Relaxed structures from a DFT study of the As vacancy at the As core of the 30° Shockley partial in GaAs (F-43m)

They can include metastable forms and reference structures, such as a clean host or a free molecule. Learned potentials proposed many of the starting structures, and made any amorphous part.

The defect in the dipole's cell (As287Ga288, charge -2, net moment 1 μB), relaxed in r2SCAN:
575
Lattice="21.4436 -19.6645 0.9696 20.3312 19.6645 -0.8532 0 0 16.0337" pbc="T T T"
As 12.496 9.399 -0.365
Ga 28.731 10.281 -0.28
As 17.191 6.125 -0.19
As 24.157 6.128 -0.152
Ga 19.51 6.936 -0.154
Ga 26.462 6.958 -0.204
As 19.489 9.391 -0.164
As 26.436 9.413 -0.205
Ga 14.827 10.209 -0.236
Ga 21.807 10.208 -0.156
As 14.854 12.672 -0.206
Ga 24.218 3.674 -0.1
As 21.815 12.661 -0.119
Ga 17.186 13.483 -0.13
Ga 24.129 13.485 -0.148
As 24.17 15.932 -0.074
Ga 15.087 0.406 0.028
As 17.251 15.939 -0.042
Ga 19.586 16.768 -0.012
As 12.803 -0.411 0.096
Ga 26.858 -2.865 0.233
Ga 12.886 -2.843 0.264
As 31.641 -3.591 0.393
Ga 31.622 -6.076 0.494
Ga 10.638 -5.988 0.514
As 8.383 -6.944 0.609
As 10.555 -3.498 0.571
Ga 6.157 -2.923 0.716
Ga 33.998 -2.809 0.862
As 6.427 -0.483 0.871
Ga 4.128 0.387 0.983
As 41.219 -0.434 1.117
Ga 38.936 0.409 1.171
As 4.286 2.844 1.214
As 34.162 -0.364 1.282
Ga 6.677 3.553 1.332
As 6.676 6.05 1.4
Ga 34.489 3.758 1.507
As 34.525 6.202 1.537
Ga 8.998 6.898 1.554
Ga 11.328 10.241 1.614
As 11.362 2.708 1.667
As 32.19 3.001 1.675
As 13.669 6.089 1.711
Ga 29.908 7.02 1.672
As 29.887 9.462 1.696
Ga 13.679 3.608 1.78
Ga 27.679 3.687 1.848
As 27.624 6.145 1.79
Ga 15.995 6.92 1.798
As 15.993 9.385 1.781
As 22.967 9.393 1.844
Ga 18.319 10.202 1.837
Ga 25.277 10.225 1.809
As 25.272 12.676 1.847
As 18.423 2.85 1.9
As 25.383 2.855 1.907
Ga 20.736 3.663 1.913
As 20.679 6.118 1.858
Ga 22.992 6.939 1.852
As 18.339 12.662 1.875
Ga 20.663 13.482 1.895
As 23.218 -0.427 2.041
As 30.043 -0.41 1.951
Ga 11.364 0.189 2.03
Ga 18.53 0.398 2.046
Ga 25.517 0.4 2.004
As 20.721 15.937 1.98
Ga 23.05 16.76 1.961
As 16.223 -0.415 2.071
As 18.739 -16.791 2.212
Ga 21.059 -15.971 2.183
As 21.039 -3.693 2.182
Ga 16.36 -2.866 2.197
Ga 23.351 -2.881 2.186
As 21.116 -13.513 2.256
Ga 16.5 -12.663 2.313
Ga 23.442 -12.704 2.27
As 16.501 -10.214 2.332
As 23.457 -10.244 2.292
Ga 18.812 -9.407 2.289
Ga 25.787 -9.442 2.338
As 18.786 -6.955 2.267
As 25.773 -6.979 2.305
Ga 14.13 -6.11 2.34
Ga 21.099 -6.146 2.253
As 14.057 -3.666 2.278
As 28.051 -3.688 2.28
Ga 30.37 -2.825 2.318
Ga 11.851 -9.354 2.449
Ga 28.095 -6.148 2.376
Ga 32.168 0.658 2.374
As 30.453 -10.281 2.482
As 11.814 -6.893 2.462
As 32.791 -6.943 2.534
Ga 7.245 -6.137 2.636
Ga 9.384 -2.314 2.617
As 7.275 -3.697 2.719
Ga 35.132 -6.155 2.756
As 35.188 -3.695 2.844
Ga 37.547 -2.893 2.94
Ga 7.836 -0.062 2.922
As 2.904 -0.442 2.952
Ga 0.606 0.403 3.02
As 37.787 -0.439 3.153
Ga 35.506 0.368 3.249
As 7.881 2.573 3.301
As 35.619 2.859 3.459
Ga 10.158 3.545 3.595
As 10.168 6.041 3.59
Ga 33.371 7.025 3.551
As 12.493 9.389 3.645
Ga 31.084 3.857 3.688
As 31.049 6.274 3.678
Ga 12.488 6.908 3.69
Ga 28.735 10.246 3.724
As 14.902 2.835 3.827
As 28.842 2.864 3.839
As 17.18 6.111 3.818
Ga 26.464 6.956 3.801
As 19.484 9.382 3.843
As 26.432 9.406 3.801
Ga 14.822 10.21 3.772
As 14.845 12.676 3.804
As 21.914 2.847 3.926
Ga 17.227 3.653 3.882
Ga 24.216 3.668 3.904
As 24.159 6.123 3.853
Ga 19.501 6.926 3.854
Ga 21.801 10.201 3.853
As 21.807 12.654 3.892
Ga 17.178 13.484 3.882
Ga 24.12 13.477 3.87
As 19.746 -0.423 4.039
As 26.629 -0.427 4.05
Ga 14.992 0.388 4.049
Ga 22.044 0.394 4.028
Ga 28.913 0.381 3.975
As 17.237 15.942 3.976
As 24.15 15.924 3.959
Ga 19.571 16.77 3.997
As 12.664 -0.444 4.133
As 22.211 -16.798 4.175
Ga 17.585 -15.966 4.233
Ga 24.554 -15.99 4.185
As 17.556 -3.688 4.194
As 24.532 -3.706 4.213
Ga 19.86 -2.875 4.17
Ga 26.847 -2.874 4.248
As 17.643 -13.506 4.298
As 24.605 -13.527 4.27
Ga 19.958 -12.692 4.265
Ga 26.948 -12.735 4.339
As 19.969 -10.235 4.289
Ga 15.341 -9.395 4.342
Ga 22.288 -9.424 4.29
As 22.268 -6.968 4.266
As 15.311 -6.949 4.321
Ga 24.59 -6.162 4.292
Ga 17.617 -6.138 4.267
Ga 12.893 -2.869 4.305
As 26.962 -10.262 4.354
As 13.031 -10.197 4.416
As 29.298 -6.949 4.407
As 31.656 -3.589 4.398
Ga 29.29 -9.428 4.458
Ga 31.627 -6.076 4.498
Ga 10.635 -6.05 4.465
As 10.56 -3.561 4.469
As 8.376 -6.975 4.616
Ga 6.127 -2.921 4.76
Ga 34.036 -2.846 4.854
As 6.362 -0.472 4.904
Ga 32.251 0.654 4.858
Ga 4.074 0.394 4.965
As 41.183 -0.428 5.12
Ga 38.888 0.41 5.198
As 4.273 2.847 5.213
Ga 6.662 3.568 5.25
As 34.372 -0.43 5.276
As 6.669 6.061 5.364
Ga 34.509 3.763 5.478
As 34.531 6.206 5.531
As 32.227 2.98 5.636
Ga 8.993 6.897 5.553
Ga 11.326 10.24 5.621
As 11.383 2.764 5.706
As 13.674 6.097 5.728
Ga 29.903 7.016 5.711
As 29.887 9.451 5.717
Ga 13.71 3.628 5.806
Ga 27.67 3.685 5.826
As 27.618 6.141 5.798
Ga 16.001 6.922 5.808
As 15.993 9.384 5.787
Ga 18.319 10.199 5.844
Ga 25.268 10.198 5.82
As 30.24 -0.353 5.945
As 18.43 2.846 5.902
As 25.376 2.852 5.914
Ga 20.74 3.66 5.919
As 20.678 6.114 5.864
Ga 22.99 6.93 5.857
As 22.958 9.381 5.852
As 25.256 12.643 5.861
As 18.336 12.656 5.881
Ga 20.657 13.479 5.904
As 16.281 -0.429 6.024
Ga 18.573 0.394 6.021
Ga 25.481 0.397 6.037
As 20.704 15.935 5.988
Ga 23.02 16.77 5.975
As 23.193 -0.432 6.057
As 18.726 -16.79 6.222
Ga 21.05 -15.97 6.189
As 21.036 -3.695 6.188
Ga 16.393 -2.877 6.193
Ga 23.347 -2.884 6.194
Ga 11.611 0.347 6.235
As 21.111 -13.511 6.262
Ga 16.505 -12.662 6.314
Ga 23.438 -12.701 6.27
As 16.501 -10.214 6.336
As 23.456 -10.24 6.297
Ga 18.812 -9.408 6.295
Ga 25.787 -9.435 6.344
As 18.785 -6.957 6.273
As 25.778 -6.97 6.313
Ga 14.149 -6.157 6.336
Ga 21.097 -6.148 6.26
As 14.104 -3.714 6.267
As 28.073 -3.669 6.285
Ga 30.398 -2.788 6.316
Ga 11.866 -9.408 6.43
As 11.841 -6.965 6.411
Ga 28.104 -6.134 6.381
As 30.451 -10.283 6.488
As 32.787 -6.943 6.544
Ga 9.531 -3.002 6.638
Ga 7.228 -6.205 6.653
As 7.225 -3.778 6.739
Ga 35.126 -6.153 6.774
As 35.171 -3.691 6.878
As 2.858 -0.429 6.944
Ga 37.522 -2.878 6.957
Ga 0.579 0.41 7.009
Ga 7.34 0.379 7.006
As 37.704 -0.416 7.194
As 9.523 -0.627 7.297
Ga 35.41 0.453 7.33
As 7.769 2.808 7.326
As 35.597 2.915 7.48
Ga 10.158 3.569 7.634
As 10.157 6.058 7.603
Ga 33.373 6.999 7.559
Ga 31.084 3.732 7.675
As 31.07 6.183 7.677
Ga 12.486 6.916 7.702
As 12.491 9.395 7.653
Ga 28.724 10.229 7.738
As 14.949 2.84 7.84
As 28.812 2.883 7.838
As 17.194 6.123 7.827
Ga 26.457 6.937 7.812
As 26.427 9.385 7.812
Ga 14.824 10.206 7.78
As 14.848 12.669 7.81
Ga 28.996 0.438 7.91
As 21.914 2.843 7.936
Ga 17.257 3.669 7.889
Ga 24.216 3.665 7.914
As 24.152 6.117 7.863
Ga 19.513 6.934 7.862
As 19.486 9.388 7.852
Ga 21.803 10.203 7.861
As 21.803 12.656 7.901
Ga 17.179 13.482 7.886
Ga 24.115 13.476 7.878
As 26.696 -0.416 8.028
Ga 15.206 0.396 8.043
Ga 22.032 0.389 8.045
As 17.237 15.939 7.974
As 24.137 15.926 7.959
Ga 19.565 16.771 8.005
As 12.961 -0.469 8.127
As 19.737 -0.426 8.052
As 22.203 -16.793 8.179
Ga 17.582 -15.956 8.246
Ga 24.544 -15.977 8.19
As 17.564 -3.695 8.205
As 24.537 -3.697 8.219
Ga 19.865 -2.877 8.18
Ga 26.856 -2.866 8.248
As 17.637 -13.498 8.309
As 24.598 -13.52 8.273
Ga 19.954 -12.687 8.274
Ga 26.946 -12.746 8.333
As 19.967 -10.23 8.299
Ga 22.287 -9.421 8.297
As 15.314 -6.967 8.335
As 22.269 -6.964 8.274
Ga 24.592 -6.156 8.299
Ga 17.619 -6.146 8.277
Ga 12.981 -2.928 8.293
As 26.961 -10.268 8.356
As 13.028 -10.22 8.426
Ga 15.339 -9.414 8.354
As 29.294 -6.949 8.415
As 31.641 -3.588 8.409
Ga 29.287 -9.428 8.464
Ga 10.731 -6.298 8.485
Ga 31.621 -6.074 8.508
As 10.75 -3.897 8.507
As 8.393 -7.008 8.627
Ga 6.109 -2.907 8.761
Ga 33.998 -2.806 8.878
As 6.156 -0.444 8.956
Ga 3.917 0.418 9.008
As 41.192 -0.429 9.118
Ga 38.916 0.412 9.177
As 4.229 2.866 9.236
As 34.168 -0.361 9.298
Ga 6.603 3.646 9.32
As 6.648 6.112 9.401
Ga 34.488 3.765 9.528
As 34.518 6.212 9.562
Ga 8.99 6.911 9.573
Ga 11.327 10.246 9.63
As 11.435 2.792 9.7
As 32.19 3.002 9.694
As 13.691 6.119 9.732
Ga 29.907 6.997 9.691
As 29.895 9.431 9.714
As 9.591 -0.633 9.847
Ga 13.747 3.658 9.807
As 27.621 6.131 9.808
Ga 16.015 6.937 9.816
As 15.999 9.396 9.798
Ga 25.273 10.205 9.825
As 25.38 2.849 9.924
As 18.442 2.851 9.915
Ga 20.748 3.666 9.929
Ga 27.677 3.676 9.866
As 20.683 6.119 9.874
Ga 22.994 6.935 9.868
As 22.963 9.386 9.861
Ga 18.323 10.207 9.854
As 18.334 12.664 9.892
As 25.268 12.652 9.86
Ga 20.654 13.482 9.914
As 30.044 -0.408 9.97
Ga 25.514 0.395 10.022
As 20.696 15.936 9.998
Ga 23.012 16.768 9.983
As 16.327 -0.427 10.078
As 23.215 -0.43 10.058
Ga 11.79 0.373 10.082
Ga 18.604 0.4 10.056
As 18.729 -16.788 10.227
Ga 21.047 -15.963 10.195
As 21.037 -3.694 10.202
Ga 16.419 -2.879 10.213
Ga 23.35 -2.883 10.204
As 21.11 -13.507 10.269
Ga 16.498 -12.664 10.333
Ga 23.436 -12.697 10.281
As 23.453 -10.239 10.305
Ga 18.809 -9.408 10.309
Ga 25.784 -9.441 10.349
As 18.782 -6.956 10.288
As 25.77 -6.978 10.32
Ga 21.097 -6.148 10.271
As 14.135 -3.719 10.297
As 28.049 -3.686 10.297
Ga 30.369 -2.824 10.335
As 16.496 -10.215 10.356
Ga 14.165 -6.166 10.354
Ga 28.093 -6.146 10.392
Ga 32.172 0.659 10.394
As 30.45 -10.272 10.498
Ga 11.887 -9.458 10.472
As 11.882 -7.034 10.485
As 32.79 -6.939 10.55
Ga 9.578 -3.022 10.464
Ga 7.243 -6.189 10.648
As 7.255 -3.751 10.715
Ga 35.131 -6.152 10.773
As 35.186 -3.692 10.862
Ga 7.504 0.35 10.902
Ga 37.542 -2.889 10.96
As 2.783 -0.433 10.989
Ga 0.519 0.414 11.049
As 37.792 -0.435 11.176
Ga 35.51 0.371 11.27
As 7.818 2.79 11.311
As 35.617 2.864 11.481
Ga 10.193 3.566 11.642
As 10.17 6.059 11.604
Ga 33.372 7.025 11.596
Ga 31.084 3.856 11.711
As 31.049 6.272 11.704
Ga 12.493 6.924 11.709
As 12.495 9.402 11.661
Ga 28.736 10.231 11.736
As 14.947 2.849 11.848
As 17.197 6.125 11.836
Ga 26.464 6.95 11.818
As 26.433 9.397 11.817
Ga 14.825 10.217 11.79
As 14.845 12.682 11.822
As 21.916 2.847 11.946
As 28.841 2.864 11.86
Ga 17.258 3.67 11.899
Ga 24.217 3.667 11.923
As 24.159 6.121 11.871
Ga 19.514 6.936 11.871
As 19.491 9.391 11.86
Ga 21.807 10.208 11.869
As 21.813 12.661 11.904
Ga 17.178 13.487 11.901
Ga 24.126 13.484 11.878
As 24.165 15.934 11.949
Ga 15.14 0.399 12.047
Ga 28.911 0.381 11.994
As 17.233 15.944 11.996
Ga 19.565 16.773 12.022
As 12.873 -0.438 12.127
As 19.759 -0.422 12.077
As 26.626 -0.427 12.07
Ga 22.053 0.393 12.055
As 22.183 -16.79 12.194
Ga 24.521 -15.967 12.213
As 17.565 -3.689 12.234
As 24.53 -3.707 12.233
Ga 19.868 -2.875 12.198
Ga 17.584 -15.963 12.254
As 17.642 -13.503 12.32
As 24.59 -13.51 12.29
Ga 19.957 -12.69 12.287
As 19.967 -10.233 12.31
Ga 22.288 -9.424 12.31
As 22.266 -6.968 12.286
Ga 24.589 -6.165 12.312
Ga 17.62 -6.139 12.297
Ga 12.956 -2.892 12.281
Ga 26.845 -2.874 12.267
Ga 26.931 -12.715 12.364
As 26.957 -10.247 12.373
Ga 15.34 -9.398 12.374
As 15.314 -6.953 12.366
As 29.297 -6.944 12.423
As 31.656 -3.587 12.415
As 13.03 -10.198 12.487
Ga 29.289 -9.421 12.476
Ga 10.714 -6.191 12.479
Ga 31.627 -6.072 12.516
As 10.694 -3.765 12.485
As 8.402 -6.998 12.622
Ga 6.142 -2.884 12.754
Ga 34.037 -2.845 12.873
As 6.262 -0.428 12.891
Ga 32.254 0.654 12.879
Ga 3.998 0.403 12.967
As 41.174 -0.427 13.175
Ga 38.883 0.409 13.236
As 4.247 2.857 13.228
As 34.376 -0.429 13.296
Ga 6.622 3.623 13.31
As 6.658 6.097 13.397
Ga 34.51 3.764 13.506
As 34.533 6.207 13.569
Ga 8.996 6.907 13.575
Ga 11.327 10.246 13.639
As 9.457 -0.564 13.685
As 11.425 2.788 13.711
As 32.228 2.98 13.658
As 13.689 6.121 13.739
Ga 29.904 7.029 13.734
As 29.886 9.467 13.742
Ga 13.728 3.657 13.812
Ga 27.67 3.691 13.846
As 27.62 6.148 13.819
Ga 16.012 6.938 13.823
As 16.001 9.397 13.804
Ga 25.275 10.212 13.832
As 18.435 2.853 13.927
As 25.376 2.855 13.934
Ga 20.744 3.665 13.939
As 20.683 6.12 13.883
Ga 22.994 6.937 13.875
As 22.965 9.389 13.869
Ga 18.326 10.208 13.861
As 18.345 12.664 13.898
As 25.27 12.658 13.864
Ga 20.666 13.485 13.919
As 30.24 -0.353 13.964
As 20.723 15.94 14
Ga 23.047 16.772 13.98
As 16.284 -0.416 14.082
As 23.192 -0.43 14.087
Ga 11.627 0.34 14.095
Ga 18.576 0.401 14.061
Ga 25.48 0.399 14.061
As 18.724 -16.79 14.244
Ga 21.046 -15.967 14.217
As 21.035 -3.693 14.218
Ga 16.382 -2.866 14.227
Ga 23.347 -2.883 14.217
As 21.111 -13.51 14.285
Ga 16.506 -12.659 14.34
Ga 23.438 -12.699 14.301
As 23.457 -10.239 14.32
Ga 18.812 -9.406 14.32
As 18.784 -6.954 14.303
As 25.78 -6.972 14.334
Ga 21.097 -6.147 14.284
As 14.085 -3.684 14.312
As 28.073 -3.668 14.303
Ga 30.398 -2.788 14.335
As 16.5 -10.21 14.368
Ga 25.789 -9.438 14.372
Ga 14.136 -6.128 14.368
Ga 28.105 -6.133 14.401
As 30.452 -10.275 14.504
Ga 11.855 -9.358 14.504
As 11.82 -6.901 14.532
Ga 9.539 -2.834 14.48
As 32.788 -6.939 14.561
Ga 7.242 -6.176 14.639
As 7.268 -3.752 14.705
Ga 35.127 -6.151 14.793
As 35.173 -3.69 14.897
Ga 7.595 0.348 14.903
Ga 37.526 -2.88 14.98
As 2.908 -0.432 14.998
Ga 0.617 0.406 15.056
As 37.706 -0.419 15.227
As 7.807 2.794 15.32
Ga 35.412 0.447 15.355
As 35.602 2.907 15.5
Ga 10.171 3.572 15.64
As 10.167 6.062 15.612
Ga 33.367 7.02 15.59
Ga 31.085 3.74 15.694
As 31.069 6.193 15.698
Ga 12.489 6.921 15.716
Ga 28.998 0.441 15.928
As 14.93 2.851 15.853
As 28.814 2.888 15.856
Ga 17.243 3.67 15.908
As 26.699 -0.414 16.046
As 21.914 2.848 15.957
As 19.72 -0.42 16.093
Ga 22.02 0.394 16.074
As 22.214 -16.795 16.202
Ga 24.557 -15.985 16.22
As 17.547 -3.683 16.239
As 24.541 -3.697 16.239
Ga 19.853 -2.872 16.206
Ga 17.585 -15.959 16.268
As 17.642 -13.501 16.33
As 24.606 -13.526 16.302
Ga 19.958 -12.689 16.297
As 19.972 -10.232 16.319
Ga 22.291 -9.421 16.319
As 22.273 -6.965 16.294
Ga 24.595 -6.155 16.319
Ga 17.609 -6.135 16.303
Ga 26.955 -12.756 16.383
As 26.965 -10.276 16.388
Ga 15.333 -9.39 16.379
As 29.295 -6.951 16.434
As 15.299 -6.942 16.367
As 13.021 -10.192 16.475
Ga 29.289 -9.431 16.485
